Relaxed structures: I4/mmm Ba2SnO4(001) on Fd-3m Ge(110)

4 cells of Ba2SnO4(001) on 3 of Ge(110), with [010] along [1-10]; the film is strained by +2.4% and −3.5% in the plane and +0.6% along its normal. The learned potential PET-MAD placed the film on the substrate, for up to three pairs of terminations. DFT then relaxed up to 6 Å on each side of the interface, with the rest of the substrate held and the rest of the film rigid, and the same atoms of each slab alone.

The interface (24 Ba, 66 Ge, 6 H, 48 O and 12 Sn atoms), relaxed in r2SCAN+rVV10:
156
Lattice="4.0008 0 0 0 16.974 0 0 0 56" pbc="T T F"
H 0.011 1.942 7.134
H 2.002 5.136 7.131
H 0.011 7.6 7.134
H 2.002 10.793 7.131
H 0.011 13.258 7.134
H 2.002 16.451 7.131
Ge 0.004 2.852 8.376
Ge 2.004 4.229 8.376
Ge 0.004 8.509 8.376
Ge 2.004 9.887 8.376
Ge 0.004 14.168 8.376
Ge 2.004 15.545 8.376
Ge 2.004 0.001 10.348
Ge 0.004 1.418 10.347
Ge 2.004 5.659 10.348
Ge 0.004 7.076 10.347
Ge 2.004 11.317 10.348
Ge 0.004 12.734 10.347
Ge 2.003 4.246 12.35
Ge 2.003 9.904 12.35
Ge 2.003 15.562 12.35
Ge 0.002 2.829 12.35
Ge 0.002 8.487 12.35
Ge 0.002 14.145 12.35
Ge 2 0 14.351
Ge 0 1.415 14.351
Ge 2 5.658 14.351
Ge 0 7.072 14.351
Ge 2 11.316 14.351
Ge 0 12.73 14.351
Ge 0 2.829 16.351
Ge 2 4.244 16.351
Ge 0 8.487 16.351
Ge 2 9.902 16.351
Ge 0 14.145 16.351
Ge 2 15.559 16.351
Ge 2 0 18.351
Ge 0 1.415 18.351
Ge 2 5.658 18.351
Ge 0 7.072 18.351
Ge 2 11.316 18.351
Ge 0 12.73 18.351
Ge 0 2.829 20.352
Ge 2 4.244 20.352
Ge 0 8.487 20.352
Ge 2 9.902 20.352
Ge 0 14.145 20.352
Ge 2 15.559 20.352
Ge 2 0 22.352
Ge 0 1.415 22.352
Ge 2 5.658 22.352
Ge 0 7.072 22.352
Ge 2 11.316 22.352
Ge 0 12.73 22.352
Ge 2 4.187 24.308
Ge 4 8.551 24.276
Ge 2 9.928 24.328
Ge 0 2.76 24.446
Ge 4 14.129 24.392
Ge 2 15.591 24.429
Ge 1.999 5.692 26.244
Ge 4 7.087 26.16
Ge 2.001 0.191 26.443
Ge 1.999 11.187 26.425
Ge 4 12.645 26.383
Ge 0 1.667 26.691
Ge 2 15.138 27.821
Ge 3.998 8.256 28.34
Ge 1.998 4.575 28.409
Ge 1.998 9.726 28.438
Ge 0 13.901 28.588
Ge 3.998 5.827 29.392
O 3.997 5.773 31.211
Ba 1.997 12.148 31.428
O 3.997 1.475 31.5
Ba 1.997 3.398 31.48
Ba 1.997 8.088 31.471
O 3.997 10.033 31.507
O 3.997 14.302 31.508
Ba 1.996 16.304 31.502
O 1.997 5.753 33.281
O 3.997 3.683 33.403
O 3.997 7.835 33.415
Sn 3.997 1.49 33.524
Sn 3.997 5.761 33.452
Sn 3.997 10.035 33.521
O 3.997 12.133 33.523
Sn 3.997 14.245 33.533
O 1.997 1.536 33.553
O 1.997 9.973 33.554
O 1.996 14.263 33.552
O 3.997 16.374 33.56
Ba 1.996 3.643 35.433
Ba 1.997 7.886 35.431
O 3.997 5.759 35.516
Ba 1.996 12.141 35.462
Ba 1.996 16.358 35.471
O 3.997 1.596 35.584
O 3.997 9.95 35.582
O 3.997 14.241 35.607
O 1.997 3.643 38.086
O 1.997 7.887 38.086
O 1.997 12.13 38.086
O 1.997 16.374 38.086
Ba 3.997 1.521 38.204
Ba 3.997 5.765 38.204
Ba 3.997 10.008 38.204
Ba 3.997 14.252 38.204
O 1.997 1.521 40.165
Sn 1.997 3.643 40.165
O 3.997 3.643 40.165
O 1.997 5.765 40.165
Sn 1.997 7.886 40.165
O 3.997 7.887 40.165
O 1.997 10.008 40.165
Sn 1.997 12.13 40.165
O 3.997 12.13 40.165
O 1.997 14.252 40.165
Sn 1.997 16.373 40.165
O 3.997 16.374 40.165
Ba 3.997 1.521 42.127
Ba 3.997 5.765 42.127
Ba 3.997 10.008 42.127
Ba 3.997 14.252 42.127
O 1.997 3.643 42.245
O 1.997 7.886 42.245
O 1.997 12.13 42.245
O 1.997 16.373 42.245
O 3.996 1.526 44.753
O 3.996 5.77 44.753
O 3.996 10.013 44.753
O 3.996 14.257 44.753
Ba 1.993 3.642 44.873
Ba 1.993 7.886 44.873
Ba 1.993 12.129 44.873
Ba 1.993 16.373 44.873
O 1.995 1.52 46.817
Sn 3.995 1.523 46.831
O 3.995 3.644 46.84
O 1.995 5.764 46.817
Sn 3.995 5.766 46.831
O 3.995 7.888 46.84
O 1.995 10.007 46.817
Sn 3.995 10.01 46.831
O 3.995 12.131 46.84
O 1.995 14.251 46.817
Sn 3.995 14.253 46.831
O 3.995 16.375 46.84
Ba 1.997 3.643 48.787
Ba 1.997 7.886 48.787
Ba 1.997 12.13 48.787
Ba 1.997 16.373 48.787
O 3.993 1.524 48.876
O 3.993 5.768 48.876
O 3.993 10.011 48.876
O 3.993 14.255 48.876

The strained slab of I4/mmm Ba2SnO4(001) alone (24 Ba, 48 O and 12 Sn atoms), relaxed in r2SCAN+rVV10:
84
Lattice="4.0008 0 0 0 16.974 0 0 0 30.72" pbc="T T F"
O 3.997 1.542 6.642
O 3.997 5.786 6.642
O 3.997 10.029 6.642
O 3.997 14.271 6.643
Ba 1.997 3.664 6.747
Ba 1.997 7.908 6.747
Ba 1.997 12.152 6.747
Ba 1.998 16.396 6.747
O 1.997 1.541 8.703
Sn 3.997 1.542 8.688
O 3.997 3.664 8.682
O 1.997 5.785 8.703
Sn 3.997 5.786 8.688
O 3.997 7.907 8.683
O 1.997 10.028 8.704
Sn 3.997 10.029 8.688
O 3.997 12.151 8.683
O 1.997 14.272 8.703
Sn 3.998 14.273 8.688
O 3.997 16.395 8.681
Ba 1.996 3.664 10.655
Ba 1.997 7.908 10.655
Ba 1.997 12.15 10.655
Ba 1.996 16.394 10.655
O 3.998 1.543 10.766
O 3.997 5.786 10.766
O 3.998 10.03 10.766
O 3.998 14.274 10.766
O 1.998 3.664 13.28
O 1.998 7.907 13.28
O 1.998 12.151 13.28
O 1.998 16.394 13.28
Ba 3.999 1.542 13.398
Ba 3.999 5.785 13.398
Ba 3.999 10.029 13.398
Ba 3.999 14.272 13.398
O 1.998 1.542 15.36
Sn 1.998 3.663 15.36
O 3.998 3.664 15.36
O 1.998 5.785 15.36
Sn 1.998 7.907 15.36
O 3.998 7.907 15.36
O 1.998 10.029 15.36
Sn 1.998 12.15 15.36
O 3.998 12.151 15.36
O 1.998 14.272 15.36
Sn 1.998 16.394 15.36
O 3.998 16.394 15.36
Ba 3.999 1.542 17.321
Ba 3.999 5.785 17.321
Ba 3.999 10.029 17.321
Ba 3.999 14.272 17.321
O 1.998 3.663 17.439
O 1.998 7.907 17.439
O 1.998 12.15 17.439
O 1.998 16.394 17.439
O 3.998 1.547 19.947
O 3.998 5.79 19.947
O 3.998 10.034 19.947
O 3.998 14.277 19.947
Ba 1.994 3.663 20.067
Ba 1.994 7.906 20.067
Ba 1.994 12.15 20.067
Ba 1.994 16.393 20.067
O 1.996 1.541 22.012
Sn 3.997 1.543 22.025
O 3.997 3.664 22.034
O 1.996 5.784 22.012
Sn 3.997 5.787 22.025
O 3.997 7.908 22.034
O 1.996 10.028 22.012
Sn 3.997 10.03 22.025
O 3.997 12.151 22.034
O 1.996 14.271 22.012
Sn 3.997 14.273 22.025
O 3.997 16.395 22.034
Ba 1.998 3.663 23.982
Ba 1.998 7.907 23.982
Ba 1.998 12.15 23.982
Ba 1.998 16.394 23.982
O 3.994 1.545 24.071
O 3.994 5.788 24.071
O 3.994 10.032 24.071
O 3.994 14.275 24.071
